Relaxed structures: P4/mbm Mo3B2(100) on P-3m1 BaMg2As2(10-11)

6 cells of Mo3B2(100) on 3 of BaMg2As2(10-11), with [01-2] along [2-1-1-3]; the film is strained by +3.6% and −1.4% in the plane and −0.6% along its normal. The learned potential PET-MAD placed the film on the substrate, for up to three pairs of terminations. DFT then relaxed up to 6 Å on each side of the interface, with the rest of the substrate held and the rest of the film rigid, and the same atoms of each slab alone.

The interface (42 As, 48 B, 21 Ba, 42 Mg and 72 Mo atoms), relaxed in r2SCAN+rVV10:
225
Lattice="2.234 8.6433 0 -13.4041 0 0 0 0 48" pbc="T T F"
Mg -8.938 3.123 6.675
Mg -4.47 3.123 6.675
Mg -0.002 3.123 6.675
As -11.171 4.406 7.068
As -6.703 4.406 7.068
As -2.235 4.406 7.068
Ba -8.938 6.921 7.199
Ba -4.469 6.921 7.199
Ba -0.001 6.921 7.199
As -8.938 0.687 7.537
As -4.47 0.687 7.537
As -0.002 0.687 7.537
Mg -11.171 1.92 8.39
Mg -6.703 1.92 8.39
Mg -2.235 1.92 8.39
Mg -11.171 4.846 9.736
Mg -6.703 4.846 9.736
Mg -2.235 4.846 9.736
As -8.938 6.15 10.5
As -4.47 6.15 10.5
As -0.002 6.15 10.5
Ba -11.172 8.617 10.767
Ba -6.704 8.617 10.767
Ba -2.236 8.617 10.767
As -11.171 2.455 11.001
As -6.703 2.455 11.001
As -2.235 2.455 11.001
Mg -8.936 3.744 11.754
Mg -4.468 3.744 11.754
Mg 0 3.744 11.754
Mg -8.936 6.596 13.211
Mg -4.468 6.596 13.211
Mg 0 6.596 13.211
As -11.17 7.887 14.007
As -6.702 7.887 14.007
As -2.234 7.887 14.007
Ba -11.17 1.714 14.212
Ba -6.702 1.714 14.212
Ba -2.234 1.714 14.212
As -8.936 4.185 14.418
As -4.468 4.185 14.418
As 0 4.185 14.418
Mg -11.17 5.476 15.214
Mg -6.702 5.476 15.214
Mg -2.234 5.476 15.214
Mg -11.17 8.328 16.671
Mg -6.702 8.328 16.671
Mg -2.234 8.328 16.671
As -11.17 0.976 17.467
As -6.702 0.976 17.467
As -2.234 0.976 17.467
Ba -8.936 3.446 17.672
Ba -4.468 3.446 17.672
Ba 0 3.446 17.672
As -11.17 5.917 17.878
As -6.702 5.917 17.878
As -2.234 5.917 17.878
Mg -8.936 7.209 18.674
Mg -4.468 7.209 18.674
Mg 0 7.209 18.674
Mg -11.17 1.417 20.131
Mg -6.702 1.417 20.131
Mg -2.234 1.417 20.131
As -8.936 2.708 20.927
As -4.468 2.708 20.927
As 0 2.708 20.927
Ba -11.17 5.179 21.132
Ba -6.702 5.179 21.132
Ba -2.234 5.179 21.132
As -8.936 7.649 21.338
As -4.468 7.649 21.338
As 0 7.649 21.338
Mg -8.936 0.297 22.134
Mg -4.468 0.297 22.134
Mg 0 0.297 22.134
Mg -8.936 3.149 23.591
Mg -4.468 3.149 23.591
Mg 0 3.149 23.591
As -2.21 4.412 24.353
Ba -4.479 6.891 24.405
As -11.152 4.447 24.461
As -6.742 4.403 24.504
As -4.476 0.731 24.705
Ba -8.926 6.917 24.675
Ba 0.001 6.865 24.703
As -8.934 0.702 24.787
As -0.003 0.679 24.803
Mg -6.713 1.949 25.384
Mg -11.176 1.938 25.5
Mg -2.223 1.978 25.574
Mg -2.452 4.722 27.042
Mg -11.263 4.773 27.19
Mg -6.472 4.81 27.257
As -4.441 6.353 27.34
Ba -4.499 0.011 27.804
As -11.142 2.295 28.052
As -2.497 2.35 28.191
Ba -8.533 0.154 28.261
As -0.12 5.981 28.255
Ba 2.097 8.47 28.409
Mg -0.172 3.28 28.652
As -6.497 2.702 28.896
As -8.404 6.017 28.871
Mg -9.186 3.405 29.49
Mg -3.845 6.155 29.709
Mo -4.665 2.058 30.628
Mo -6.291 4.908 30.583
Mo -11.516 2.023 30.668
Mo 0.48 5.025 30.735
Mo -7.837 7.726 30.775
Mo -1.01 7.705 30.766
B -9.348 1.318 31.044
B -5.598 7.113 31.035
B -2.602 1.301 31.077
B -10.841 4.223 31.095
B -4.071 4.255 31.057
B 1.147 7.153 31.148
Mo -7.307 2.411 31.439
Mo -0.608 2.501 31.494
Mo -8.857 5.351 31.472
Mo -3.534 8.261 31.515
Mo -2.038 5.324 31.566
Mo -10.278 8.269 31.572
B -5.269 3.585 32.215
B -10.492 0.743 32.291
B -3.774 0.707 32.284
B -11.998 3.588 32.28
B -6.748 6.458 32.276
B -0.026 6.488 32.355
Mo -8.194 0.125 32.641
Mo -1.487 0.149 32.694
Mo -9.712 2.978 32.666
Mo -2.97 2.987 32.664
Mo -11.15 5.872 32.718
Mo -4.509 5.858 32.662
Mo -7.153 4.386 33.417
Mo -12.375 1.534 33.516
Mo -5.652 1.536 33.476
Mo -0.418 4.39 33.531
Mo -8.618 7.277 33.502
Mo -1.942 7.288 33.516
B -7.86 2.158 33.869
B -1.164 2.166 33.908
B -9.335 5.032 33.895
B -2.647 5.04 33.895
B -10.834 7.925 33.922
B -4.14 7.927 33.886
Mo -9.883 1.037 34.576
Mo -3.191 1.039 34.589
Mo -11.372 3.902 34.583
Mo -4.685 3.91 34.555
Mo -6.172 6.792 34.567
Mo 0.537 6.798 34.592
B -6.687 2.8 35.187
B 0.009 2.798 35.22
B -8.163 5.67 35.2
B -1.477 5.68 35.215
B -9.658 8.558 35.213
B -2.97 8.568 35.204
Mo -7.456 0.536 35.611
Mo -0.755 0.527 35.632
Mo -8.934 3.417 35.614
Mo -2.252 3.423 35.628
Mo -10.424 6.286 35.633
Mo -3.735 6.295 35.618
Mo -11.543 1.976 36.505
Mo -4.841 1.976 36.505
Mo -6.331 4.857 36.505
Mo 0.371 4.857 36.505
Mo -7.82 7.738 36.505
Mo -1.118 7.738 36.505
B -9.308 1.351 36.883
B -2.606 1.351 36.883
B -10.798 4.232 36.883
B -4.096 4.232 36.883
B -5.585 7.113 36.883
B 1.117 7.113 36.883
Mo -7.284 2.471 37.509
Mo -0.582 2.471 37.509
Mo -8.773 5.352 37.509
Mo -2.071 5.352 37.509
Mo -10.262 8.233 37.509
Mo -3.56 8.233 37.509
B -10.47 0.712 38.216
B -3.768 0.712 38.216
B -11.959 3.593 38.216
B -5.257 3.593 38.216
B -6.746 6.474 38.216
B -0.044 6.474 38.216
Mo -8.267 0.073 38.615
Mo -1.565 0.073 38.615
Mo -9.757 2.954 38.615
Mo -3.054 2.954 38.615
Mo -11.246 5.836 38.615
Mo -4.544 5.836 38.615
Mo -12.317 1.535 39.432
Mo -5.615 1.535 39.432
Mo -7.104 4.416 39.432
Mo -0.402 4.416 39.432
Mo -8.594 7.297 39.432
Mo -1.892 7.297 39.432
B -7.9 2.134 39.793
B -1.198 2.134 39.793
B -9.389 5.015 39.793
B -2.687 5.015 39.793
B -10.879 7.896 39.793
B -4.177 7.896 39.793
Mo -9.904 1.033 40.599
Mo -3.202 1.033 40.599
Mo -11.393 3.914 40.599
Mo -4.691 3.914 40.599
Mo -6.181 6.796 40.599
Mo 0.521 6.796 40.599
B -6.753 2.75 41.007
B -0.051 2.75 41.007
B -8.242 5.631 41.007
B -1.54 5.631 41.007
B -9.732 8.513 41.007
B -3.03 8.513 41.007
Mo -7.348 0.591 41.344
Mo -0.646 0.591 41.344
Mo -8.837 3.472 41.344
Mo -2.135 3.472 41.344
Mo -10.326 6.353 41.344
Mo -3.624 6.353 41.344

The strained slab of P4/mbm Mo3B2(100) alone (48 B and 72 Mo atoms), relaxed in r2SCAN+rVV10:
120
Lattice="2.234 8.6433 0 -13.4041 0 0 0 0 24" pbc="T T F"
Mo -11.466 2.007 6.743
Mo -4.764 2.007 6.743
Mo -6.253 4.888 6.743
Mo 0.449 4.888 6.743
Mo -7.742 7.769 6.742
Mo -1.04 7.769 6.743
B -9.346 1.31 7.055
B -2.644 1.31 7.055
B -10.835 4.191 7.055
B -4.133 4.191 7.055
B -5.623 7.072 7.055
B 1.079 7.072 7.055
Mo -7.334 2.454 7.421
Mo -0.632 2.454 7.421
Mo -8.823 5.335 7.421
Mo -2.121 5.335 7.421
Mo -10.313 8.216 7.421
Mo -3.611 8.216 7.421
B -10.497 0.69 8.274
B -3.795 0.69 8.274
B -11.986 3.571 8.274
B -5.284 3.571 8.274
B -6.773 6.452 8.274
B -0.071 6.452 8.274
Mo -8.186 0.115 8.653
Mo -1.484 0.115 8.653
Mo -9.675 2.997 8.653
Mo -2.973 2.997 8.653
Mo -11.164 5.878 8.653
Mo -4.462 5.878 8.653
Mo -12.367 1.513 9.438
Mo -5.665 1.513 9.438
Mo -7.154 4.394 9.438
Mo -0.452 4.394 9.438
Mo -8.643 7.275 9.438
Mo -1.941 7.275 9.438
B -7.861 2.149 9.844
B -1.159 2.149 9.844
B -9.35 5.03 9.844
B -2.648 5.03 9.844
B -10.839 7.912 9.844
B -4.137 7.912 9.844
Mo -9.887 1.023 10.53
Mo -3.185 1.023 10.53
Mo -11.377 3.904 10.53
Mo -4.675 3.904 10.53
Mo -6.164 6.785 10.53
Mo 0.538 6.785 10.53
B -6.686 2.791 11.16
B 0.016 2.791 11.16
B -8.176 5.672 11.16
B -1.474 5.672 11.16
B -9.665 8.553 11.16
B -2.963 8.553 11.16
Mo -7.447 0.521 11.579
Mo -0.745 0.521 11.579
Mo -8.937 3.402 11.579
Mo -2.235 3.402 11.579
Mo -10.426 6.283 11.579
Mo -3.724 6.283 11.579
Mo -11.539 1.969 12.457
Mo -4.837 1.969 12.457
Mo -6.327 4.85 12.457
Mo 0.375 4.85 12.457
Mo -7.816 7.731 12.457
Mo -1.114 7.731 12.457
B -9.304 1.344 12.835
B -2.602 1.344 12.835
B -10.794 4.225 12.835
B -4.091 4.225 12.835
B -5.581 7.106 12.835
B 1.121 7.106 12.835
Mo -7.279 2.465 13.461
Mo -0.577 2.465 13.461
Mo -8.769 5.346 13.461
Mo -2.067 5.346 13.461
Mo -10.258 8.227 13.461
Mo -3.556 8.227 13.461
B -10.466 0.705 14.168
B -3.763 0.705 14.168
B -11.955 3.586 14.168
B -5.253 3.586 14.168
B -6.742 6.467 14.168
B -0.04 6.467 14.168
Mo -8.263 0.067 14.567
Mo -1.561 0.067 14.567
Mo -9.752 2.948 14.567
Mo -3.05 2.948 14.567
Mo -11.242 5.829 14.567
Mo -4.54 5.829 14.567
Mo -12.313 1.529 15.385
Mo -5.611 1.529 15.385
Mo -7.1 4.41 15.385
Mo -0.398 4.41 15.385
Mo -8.589 7.291 15.385
Mo -1.887 7.291 15.385
B -7.896 2.128 15.745
B -1.194 2.128 15.745
B -9.385 5.009 15.745
B -2.683 5.009 15.745
B -10.874 7.89 15.745
B -4.173 7.89 15.745
Mo -9.9 1.027 16.551
Mo -3.198 1.027 16.551
Mo -11.389 3.908 16.551
Mo -4.687 3.908 16.551
Mo -6.177 6.789 16.551
Mo 0.525 6.789 16.551
B -6.749 2.744 16.959
B -0.047 2.744 16.959
B -8.238 5.625 16.959
B -1.536 5.625 16.959
B -9.727 8.506 16.959
B -3.026 8.506 16.959
Mo -7.343 0.584 17.296
Mo -0.641 0.584 17.296
Mo -8.833 3.465 17.296
Mo -2.131 3.465 17.296
Mo -10.322 6.346 17.296
Mo -3.62 6.346 17.296

The interface (42 As, 48 B, 21 Ba, 42 Mg and 72 Mo atoms), relaxed in r2SCAN+rVV10:
225
Lattice="2.234 8.6433 0 -13.4041 0 0 0 0 48" pbc="T T F"
Mg -8.938 3.123 6.594
Mg -4.47 3.123 6.594
Mg -0.002 3.123 6.594
As -11.171 4.406 6.986
As -6.703 4.406 6.986
As -2.235 4.406 6.986
Ba -8.938 6.921 7.117
Ba -4.469 6.921 7.117
Ba -0.001 6.921 7.117
As -8.938 0.687 7.455
As -4.47 0.687 7.455
As -0.002 0.687 7.455
Mg -11.171 1.92 8.308
Mg -6.703 1.92 8.308
Mg -2.235 1.92 8.308
Mg -11.171 4.846 9.654
Mg -6.703 4.846 9.654
Mg -2.235 4.846 9.654
As -8.938 6.15 10.418
As -4.47 6.15 10.418
As -0.002 6.15 10.418
Ba -11.172 8.617 10.685
Ba -6.704 8.617 10.685
Ba -2.236 8.617 10.685
As -11.171 2.455 10.919
As -6.703 2.455 10.919
As -2.235 2.455 10.919
Mg -8.936 3.744 11.672
Mg -4.468 3.744 11.672
Mg 0 3.744 11.672
Mg -8.936 6.596 13.129
Mg -4.468 6.596 13.129
Mg 0 6.596 13.129
As -11.17 7.887 13.925
As -6.702 7.887 13.925
As -2.234 7.887 13.925
Ba -11.17 1.714 14.13
Ba -6.702 1.714 14.13
Ba -2.234 1.714 14.13
As -8.936 4.185 14.336
As -4.468 4.185 14.336
As 0 4.185 14.336
Mg -11.17 5.476 15.132
Mg -6.702 5.476 15.132
Mg -2.234 5.476 15.132
Mg -11.17 8.328 16.589
Mg -6.702 8.328 16.589
Mg -2.234 8.328 16.589
As -11.17 0.976 17.385
As -6.702 0.976 17.385
As -2.234 0.976 17.385
Ba -8.936 3.446 17.59
Ba -4.468 3.446 17.59
Ba 0 3.446 17.59
As -11.17 5.917 17.796
As -6.702 5.917 17.796
As -2.234 5.917 17.796
Mg -8.936 7.209 18.592
Mg -4.468 7.209 18.592
Mg 0 7.209 18.592
Mg -11.17 1.417 20.049
Mg -6.702 1.417 20.049
Mg -2.234 1.417 20.049
As -8.936 2.708 20.845
As -4.468 2.708 20.845
As 0 2.708 20.845
Ba -11.17 5.179 21.05
Ba -6.702 5.179 21.05
Ba -2.234 5.179 21.05
As -8.936 7.649 21.256
As -4.468 7.649 21.256
As 0 7.649 21.256
Mg -8.936 0.297 22.052
Mg -4.468 0.297 22.052
Mg 0 0.297 22.052
Mg -8.936 3.149 23.509
Mg -4.468 3.149 23.509
Mg 0 3.149 23.509
As -6.699 4.427 24.216
As -11.171 4.405 24.342
As -2.237 4.471 24.329
Ba -9 6.912 24.536
As -8.976 0.705 24.65
Ba -4.459 6.898 24.55
Ba 0.034 6.942 24.553
As -4.471 0.722 24.731
As 0.027 0.748 24.756
Mg -6.744 1.936 25.416
Mg -2.222 1.997 25.423
Mg -11.16 2.024 25.46
Mg -6.921 4.737 26.749
Mg -11.091 4.873 27.031
Mg -2.175 4.988 27
As 0.145 6.282 27.722
As -8.997 6.098 27.815
Ba -6.847 8.488 27.786
As -7.013 2.326 27.993
As -2.119 2.543 27.966
As -4.519 6.05 28.054
Ba -2.219 8.518 28.214
Ba -13.043 0.251 28.389
As -10.812 2.682 28.683
Mg -4.732 3.244 28.722
Mg 0.063 3.976 29.117
Mg -7.6 4.523 29.442
Mo 0.853 6.966 30.159
Mo -8.725 2.038 30.294
Mo -10.248 4.824 30.26
Mo -2.208 2.007 30.398
Mo -3.584 5.081 30.381
Mo -4.955 7.493 30.393
B -1.606 5.875 31.129
B -11.973 0.119 31.243
B -5.408 0.11 31.171
B -0.219 2.898 31.199
B -6.816 2.979 31.154
B -8.377 5.885 31.168
Mo -11.291 2.371 31.335
Mo -4.527 2.46 31.543
Mo -7.537 8.203 31.475
Mo -0.875 8.259 31.524
Mo 0.631 5.138 31.625
Mo -6.021 5.338 31.602
Mo -0.53 0.841 32.207
Mo -10.25 6.71 32.191
Mo -7.201 0.977 32.279
Mo -8.696 3.834 32.274
Mo -1.996 3.845 32.335
Mo -3.462 6.723 32.35
B -9.464 1.587 32.599
B -10.905 4.382 32.635
B -2.735 1.586 32.725
B -4.194 4.463 32.691
B 0.97 7.314 32.664
B -5.723 7.402 32.687
Mo -7.768 6.269 33.345
Mo -11.45 0.464 33.38
Mo -4.774 0.485 33.392
Mo 0.494 3.179 33.378
Mo -6.24 3.342 33.372
Mo -1.051 6.238 33.385
B -8.258 2.221 34.006
B -1.554 2.178 34.02
B -9.769 5.118 33.983
B -11.252 7.958 33.994
B -4.556 7.997 34.043
B -3.05 5.097 34.059
Mo -10.464 2.848 34.367
Mo -3.777 2.854 34.418
Mo 1.417 5.703 34.384
Mo -5.279 5.751 34.406
Mo -6.769 8.637 34.391
Mo -0.078 8.589 34.398
Mo -6.394 1.422 35.308
Mo 0.301 1.391 35.301
Mo -7.898 4.304 35.283
Mo -1.165 4.282 35.293
Mo -9.384 7.173 35.318
Mo -2.676 7.187 35.333
B -10.863 0.773 35.66
B -4.156 0.775 35.682
B -12.339 3.643 35.668
B -5.651 3.664 35.679
B -7.146 6.548 35.67
B -0.435 6.525 35.678
Mo -8.838 1.9 36.343
Mo -2.136 1.9 36.343
Mo -10.327 4.781 36.343
Mo -3.625 4.781 36.343
Mo -5.114 7.662 36.343
Mo 1.588 7.662 36.343
B -12.034 0.134 37.012
B -5.332 0.134 37.012
B -6.822 3.015 37.012
B -0.119 3.015 37.012
B -8.311 5.896 37.012
B -1.609 5.896 37.012
Mo -11.266 2.401 37.352
Mo -4.564 2.401 37.352
Mo -6.053 5.283 37.352
Mo 0.649 5.283 37.352
Mo -7.543 8.164 37.352
Mo -0.841 8.164 37.352
Mo -7.218 0.937 38.258
Mo -0.516 0.937 38.258
Mo -8.707 3.818 38.258
Mo -2.005 3.818 38.258
Mo -10.197 6.699 38.258
Mo -3.494 6.699 38.258
B -9.445 1.569 38.727
B -2.744 1.569 38.727
B -10.935 4.45 38.727
B -4.233 4.45 38.727
B -5.722 7.331 38.727
B 0.98 7.331 38.727
Mo -11.467 0.451 39.292
Mo -4.765 0.451 39.292
Mo -6.254 3.332 39.292
Mo 0.448 3.332 39.292
Mo -7.744 6.213 39.292
Mo -1.042 6.213 39.292
B -8.256 2.224 40.017
B -1.554 2.224 40.017
B -9.745 5.105 40.017
B -3.043 5.105 40.017
B -11.235 7.986 40.017
B -4.533 7.986 40.017
Mo -10.467 2.858 40.41
Mo -3.765 2.858 40.41
Mo -5.255 5.739 40.41
Mo 1.448 5.739 40.41
Mo -6.744 8.62 40.41
Mo -0.042 8.62 40.41
Mo -13.027 1.451 41.122
Mo -6.325 1.451 41.122
Mo -7.815 4.332 41.122
Mo -1.113 4.332 41.122
Mo -9.304 7.213 41.122
Mo -2.602 7.213 41.122
B -10.93 0.744 41.426
B -4.228 0.744 41.426
B -12.419 3.625 41.426
B -5.718 3.625 41.426
B -7.207 6.506 41.426
B -0.505 6.506 41.426

The strained slab of P4/mbm Mo3B2(100) alone (48 B and 72 Mo atoms), relaxed in r2SCAN+rVV10:
120
Lattice="2.234 8.6433 0 -13.4041 0 0 0 0 24" pbc="T T F"
Mo -8.782 1.891 6.51
Mo -2.08 1.891 6.51
Mo -10.271 4.772 6.51
Mo -3.569 4.772 6.51
Mo -5.058 7.654 6.51
Mo 1.643 7.654 6.51
B -12.106 0.057 7.206
B -5.404 0.057 7.206
B -6.893 2.938 7.206
B -0.191 2.938 7.206
B -8.383 5.819 7.206
B -1.681 5.819 7.206
Mo -11.271 2.399 7.548
Mo -4.569 2.399 7.548
Mo -6.059 5.28 7.548
Mo 0.644 5.28 7.548
Mo -7.548 8.162 7.548
Mo -0.846 8.162 7.548
Mo -7.229 0.927 8.35
Mo -0.527 0.927 8.35
Mo -8.718 3.808 8.35
Mo -2.016 3.808 8.35
Mo -10.208 6.689 8.35
Mo -3.506 6.689 8.35
B -9.457 1.558 8.724
B -2.755 1.558 8.724
B -10.946 4.439 8.724
B -4.244 4.439 8.724
B -5.733 7.32 8.724
B 0.969 7.32 8.724
Mo -11.46 0.432 9.405
Mo -4.758 0.432 9.405
Mo -6.248 3.313 9.405
Mo 0.454 3.313 9.405
Mo -7.737 6.194 9.405
Mo -1.035 6.194 9.405
B -8.265 2.2 10.093
B -1.563 2.2 10.093
B -9.755 5.081 10.093
B -3.053 5.081 10.093
B -11.244 7.962 10.093
B -4.542 7.962 10.093
Mo -10.491 2.842 10.449
Mo -3.789 2.842 10.449
Mo -5.278 5.723 10.449
Mo 1.424 5.723 10.449
Mo -6.767 8.604 10.449
Mo -0.065 8.604 10.449
Mo -6.386 1.402 11.358
Mo 0.316 1.402 11.358
Mo -7.875 4.283 11.358
Mo -1.173 4.283 11.358
Mo -9.364 7.164 11.358
Mo -2.662 7.164 11.358
B -10.858 0.764 11.725
B -4.156 0.764 11.725
B -12.348 3.645 11.725
B -5.646 3.645 11.725
B -7.135 6.526 11.725
B -0.433 6.526 11.725
Mo -8.838 1.888 12.394
Mo -2.136 1.888 12.394
Mo -10.328 4.769 12.394
Mo -3.625 4.769 12.394
Mo -5.115 7.65 12.394
Mo 1.587 7.65 12.394
B -12.035 0.121 13.063
B -5.333 0.121 13.063
B -6.822 3.002 13.063
B -0.12 3.002 13.063
B -8.311 5.883 13.063
B -1.609 5.883 13.063
Mo -11.267 2.389 13.403
Mo -4.564 2.389 13.403
Mo -6.054 5.27 13.403
Mo 0.648 5.27 13.403
Mo -7.543 8.151 13.403
Mo -0.841 8.151 13.403
Mo -7.218 0.924 14.309
Mo -0.516 0.924 14.309
Mo -8.708 3.805 14.309
Mo -2.006 3.805 14.309
Mo -10.197 6.686 14.309
Mo -3.495 6.686 14.309
B -9.446 1.557 14.778
B -2.744 1.557 14.778
B -10.935 4.438 14.778
B -4.233 4.438 14.778
B -5.723 7.319 14.778
B 0.979 7.319 14.778
Mo -11.467 0.438 15.343
Mo -4.765 0.438 15.343
Mo -6.255 3.319 15.343
Mo 0.447 3.319 15.343
Mo -7.744 6.2 15.343
Mo -1.042 6.2 15.343
B -8.257 2.212 16.068
B -1.554 2.212 16.068
B -9.746 5.093 16.068
B -3.044 5.093 16.068
B -11.235 7.974 16.068
B -4.533 7.974 16.068
Mo -10.468 2.846 16.461
Mo -3.766 2.846 16.461
Mo -5.255 5.727 16.461
Mo 1.447 5.727 16.461
Mo -6.744 8.608 16.461
Mo -0.042 8.608 16.461
Mo -13.028 1.439 17.172
Mo -6.326 1.439 17.172
Mo -7.815 4.32 17.172
Mo -1.113 4.32 17.172
Mo -9.304 7.201 17.172
Mo -2.602 7.201 17.172
B -10.931 0.732 17.477
B -4.229 0.732 17.477
B -12.42 3.613 17.477
B -5.718 3.613 17.477
B -7.207 6.494 17.477
B -0.505 6.494 17.477

The interface (42 As, 48 B, 21 Ba, 42 Mg and 72 Mo atoms), relaxed in r2SCAN+rVV10:
225
Lattice="2.234 8.6433 0 -13.4041 0 0 0 0 48" pbc="T T F"
Mg -8.938 3.123 6.657
Mg -4.47 3.123 6.657
Mg -0.002 3.123 6.657
As -11.171 4.406 7.05
As -6.703 4.406 7.05
As -2.235 4.406 7.05
Ba -8.938 6.921 7.181
Ba -4.469 6.921 7.181
Ba -0.001 6.921 7.181
As -8.938 0.687 7.519
As -4.47 0.687 7.519
As -0.002 0.687 7.519
Mg -11.171 1.92 8.371
Mg -6.703 1.92 8.371
Mg -2.235 1.92 8.371
Mg -11.171 4.846 9.718
Mg -6.703 4.846 9.718
Mg -2.235 4.846 9.718
As -8.938 6.15 10.482
As -4.47 6.15 10.482
As -0.002 6.15 10.482
Ba -11.172 8.617 10.749
Ba -6.704 8.617 10.749
Ba -2.236 8.617 10.749
As -11.171 2.455 10.983
As -6.703 2.455 10.983
As -2.235 2.455 10.983
Mg -8.936 3.744 11.735
Mg -4.468 3.744 11.735
Mg 0 3.744 11.735
Mg -8.936 6.596 13.193
Mg -4.468 6.596 13.193
Mg 0 6.596 13.193
As -11.17 7.887 13.989
As -6.702 7.887 13.989
As -2.234 7.887 13.989
Ba -11.17 1.714 14.194
Ba -6.702 1.714 14.194
Ba -2.234 1.714 14.194
As -8.936 4.185 14.4
As -4.468 4.185 14.4
As 0 4.185 14.4
Mg -11.17 5.476 15.196
Mg -6.702 5.476 15.196
Mg -2.234 5.476 15.196
Mg -11.17 8.328 16.653
Mg -6.702 8.328 16.653
Mg -2.234 8.328 16.653
As -11.17 0.976 17.449
As -6.702 0.976 17.449
As -2.234 0.976 17.449
Ba -8.936 3.446 17.654
Ba -4.468 3.446 17.654
Ba 0 3.446 17.654
As -11.17 5.917 17.86
As -6.702 5.917 17.86
As -2.234 5.917 17.86
Mg -8.936 7.209 18.656
Mg -4.468 7.209 18.656
Mg 0 7.209 18.656
Mg -11.17 1.417 20.113
Mg -6.702 1.417 20.113
Mg -2.234 1.417 20.113
As -8.936 2.708 20.909
As -4.468 2.708 20.909
As 0 2.708 20.909
Ba -11.17 5.179 21.114
Ba -6.702 5.179 21.114
Ba -2.234 5.179 21.114
As -8.936 7.649 21.32
As -4.468 7.649 21.32
As 0 7.649 21.32
Mg -8.936 0.297 22.116
Mg -4.468 0.297 22.116
Mg 0 0.297 22.116
Mg -8.936 3.149 23.573
Mg -4.468 3.149 23.573
Mg 0 3.149 23.573
As -11.174 4.427 24.384
As -2.255 4.43 24.407
As -6.683 4.451 24.369
Ba -8.948 6.869 24.642
Ba -4.455 6.925 24.647
Ba -0.007 6.923 24.56
As -8.968 0.733 24.74
As -4.453 0.727 24.781
As -0.002 0.757 24.781
Mg -6.706 1.968 25.48
Mg -11.176 2.039 25.559
Mg -2.25 2.018 25.553
Mg -6.694 4.901 27.02
Mg -11.238 4.901 27.07
Mg -2.165 4.999 27.051
As 0.001 6.256 27.716
Ba -6.849 8.526 27.94
Ba -11.136 8.598 27.937
As -6.687 2.282 28.048
As -8.949 5.994 28.009
As -4.396 6.192 28.144
Ba -4.223 0.05 28.259
Mg -8.893 3.448 28.268
As -11.306 2.458 28.408
As -2.111 2.642 28.36
Mg -4.603 3.596 28.698
Mg 0.036 4.145 29.197
B -3.258 2.437 30.249
B -9.879 2.516 30.153
B -4.756 5.439 30.208
B -11.367 5.43 30.4
B 0.545 8.336 30.415
B -6.124 8.356 30.504
Mo -7.698 1.901 30.615
Mo -1.041 1.843 30.709
Mo -2.484 4.787 30.732
Mo -9.222 4.904 30.694
Mo -4.044 7.624 30.691
Mo -10.681 7.618 30.799
Mo 0.101 6.26 31.247
Mo -11.757 3.316 31.341
Mo -5.098 3.357 31.449
Mo -10.28 0.464 31.493
Mo -3.614 0.45 31.522
Mo -6.594 6.256 31.458
B -12.507 1.098 31.767
B -5.821 1.106 31.78
B -7.318 3.997 31.76
B -0.592 3.975 31.753
B -8.766 6.899 31.803
B -2.101 6.891 31.76
Mo -9.335 2.89 32.423
Mo -2.623 2.868 32.43
Mo -4.121 5.755 32.429
Mo -10.842 5.765 32.544
Mo -7.813 0.023 32.574
Mo 1.112 8.576 32.556
B -4.665 1.737 33.12
B -11.363 1.75 33.1
B -6.162 4.634 33.097
B 0.552 4.613 33.054
B -0.927 7.449 33.103
B -7.631 7.504 33.131
Mo -6.901 2.387 33.525
Mo -0.18 2.372 33.518
Mo -8.39 5.229 33.543
Mo -1.663 5.253 33.506
Mo -9.853 8.146 33.576
Mo -3.17 8.106 33.56
Mo -2.812 0.923 34.448
Mo -10.997 3.792 34.44
Mo -4.286 3.809 34.431
Mo -5.788 6.668 34.436
Mo 0.909 6.664 34.445
Mo -9.51 0.956 34.451
B -7.259 0.306 34.814
B -0.557 0.302 34.8
B -8.755 3.189 34.78
B -2.049 3.177 34.779
B -10.232 6.06 34.804
B -3.539 6.055 34.782
Mo -11.94 1.428 35.464
Mo -5.238 1.428 35.464
Mo -6.727 4.309 35.464
Mo -0.025 4.309 35.464
Mo -8.216 7.191 35.464
Mo -1.514 7.191 35.464
B -9.921 2.547 36.135
B -3.219 2.547 36.135
B -11.41 5.429 36.135
B -4.708 5.429 36.135
B -6.197 8.31 36.135
B 0.505 8.31 36.135
Mo -7.685 1.918 36.492
Mo -0.983 1.918 36.492
Mo -9.174 4.799 36.492
Mo -2.472 4.799 36.492
Mo -10.663 7.68 36.492
Mo -3.961 7.68 36.492
Mo -10.301 0.476 37.408
Mo -3.599 0.476 37.408
Mo -11.79 3.357 37.408
Mo -5.088 3.357 37.408
Mo -6.577 6.238 37.408
Mo 0.125 6.238 37.408
B -12.521 1.112 37.76
B -5.819 1.112 37.76
B -7.308 3.993 37.76
B -0.606 3.993 37.76
B -8.797 6.874 37.76
B -2.095 6.874 37.76
Mo -9.33 2.869 38.438
Mo -2.628 2.869 38.438
Mo -10.819 5.75 38.438
Mo -4.117 5.75 38.438
Mo -5.606 8.631 38.438
Mo 1.096 8.631 38.438
B -11.313 1.776 39.148
B -4.611 1.776 39.148
B -6.1 4.657 39.148
B 0.602 4.657 39.148
B -7.589 7.538 39.148
B -0.887 7.538 39.148
Mo -6.837 2.41 39.522
Mo -0.135 2.41 39.522
Mo -8.326 5.292 39.522
Mo -1.624 5.292 39.522
Mo -9.816 8.173 39.522
Mo -3.114 8.173 39.522
Mo -9.459 0.947 40.288
Mo -2.756 0.947 40.288
Mo -10.948 3.828 40.288
Mo -4.246 3.828 40.288
Mo -5.735 6.709 40.288
Mo 0.967 6.709 40.288
B -7.212 0.361 40.663
B -0.51 0.361 40.663
B -8.701 3.242 40.663
B -1.999 3.242 40.663
B -10.191 6.123 40.663
B -3.489 6.123 40.663
Mo -12.056 1.369 41.331
Mo -5.354 1.369 41.331
Mo -6.843 4.25 41.331
Mo -0.141 4.25 41.331
Mo -8.333 7.131 41.331
Mo -1.631 7.131 41.331
